Relaxed crystal structures

Ir7Pt (Fm-3m), relaxed in r2SCAN:
{"group": "Fm-3m", "cell": {"a": 7.71}, "sites": [["Ir", "4a", 0, 0, 0], ["Ir", "24d", 0, 0.25, 0.25], ["Pt", "4b", 0.5, 0.5, 0.5]]}

WIr7 (Fm-3m), relaxed in r2SCAN:
{"group": "Fm-3m", "cell": {"a": 7.714}, "sites": [["W", "4a", 0, 0, 0], ["Ir", "4b", 0.5, 0.5, 0.5], ["Ir", "24d", 0, 0.25, 0.25]]}

W3Ir29 (Pm-3m), no spin, relaxed in r2SCAN:
{"group": "Pm-3m", "cell": {"a": 7.708}, "sites": [["Ir", "1a", 0, 0, 0], ["W", "3c", 0, 0.5, 0.5], ["Ir", "1b", 0.5, 0.5, 0.5], ["Ir", "3d", 0.5, 0, 0], ["Ir", "12i", 0, 0.2513, 0.2513], ["Ir", "12j", 0.5, 0.2505, 0.2505]]}

Ir7Al (Fm-3m), relaxed in r2SCAN:
{"group": "Fm-3m", "cell": {"a": 7.672}, "sites": [["Ir", "4a", 0, 0, 0], ["Ir", "24d", 0, 0.25, 0.25], ["Al", "4b", 0.5, 0.5, 0.5]]}

Co7Pt (Fm-3m), relaxed in PBEsol:
{"group": "Fm-3m", "cell": {"a": 7.092}, "sites": [["Co", "4a", 0, 0, 0], ["Co", "24d", 0, 0.25, 0.25], ["Pt", "4b", 0.5, 0.5, 0.5]]}

NiIr7 (Fm-3m), relaxed in r2SCAN:
{"group": "Fm-3m", "cell": {"a": 7.636}, "sites": [["Ni", "4a", 0, 0, 0], ["Ir", "4b", 0.5, 0.5, 0.5], ["Ir", "24d", 0, 0.25, 0.25]]}

RhIr7 (Fm-3m), relaxed in r2SCAN:
{"group": "Fm-3m", "cell": {"a": 7.678}, "sites": [["Rh", "4a", 0, 0, 0], ["Ir", "4b", 0.5, 0.5, 0.5], ["Ir", "24d", 0, 0.25, 0.25]]}

RuIr7 (Fm-3m), relaxed in r2SCAN:
{"group": "Fm-3m", "cell": {"a": 7.674}, "sites": [["Ru", "4a", 0, 0, 0], ["Ir", "4b", 0.5, 0.5, 0.5], ["Ir", "24d", 0, 0.25, 0.25]]}

Co7Al (Fm-3m), relaxed in r2SCAN:
{"group": "Fm-3m", "cell": {"a": 7.085}, "sites": [["Co", "4a", 0, 0, 0], ["Co", "24d", 0, 0.25, 0.25], ["Al", "4b", 0.5, 0.5, 0.5]]}

Pt29Sb3 (Pm-3m), no spin, relaxed in r2SCAN:
{"group": "Pm-3m", "cell": {"a": 7.957}, "sites": [["Pt", "1a", 0, 0, 0], ["Sb", "3c", 0, 0.5, 0.5], ["Pt", "1b", 0.5, 0.5, 0.5], ["Pt", "3d", 0.5, 0, 0], ["Pt", "12i", 0, 0.2495, 0.2495], ["Pt", "12j", 0.5, 0.25, 0.25]]}

WIr31 (Pm-3m), relaxed in r2SCAN:
{"group": "Pm-3m", "cell": {"a": 7.696}, "sites": [["W", "1a", 0, 0, 0], ["Ir", "3c", 0, 0.5, 0.5], ["Ir", "1b", 0.5, 0.5, 0.5], ["Ir", "3d", 0.5, 0, 0], ["Ir", "12i", 0, 0.2491, 0.2491], ["Ir", "12j", 0.5, 0.2499, 0.2499]]}
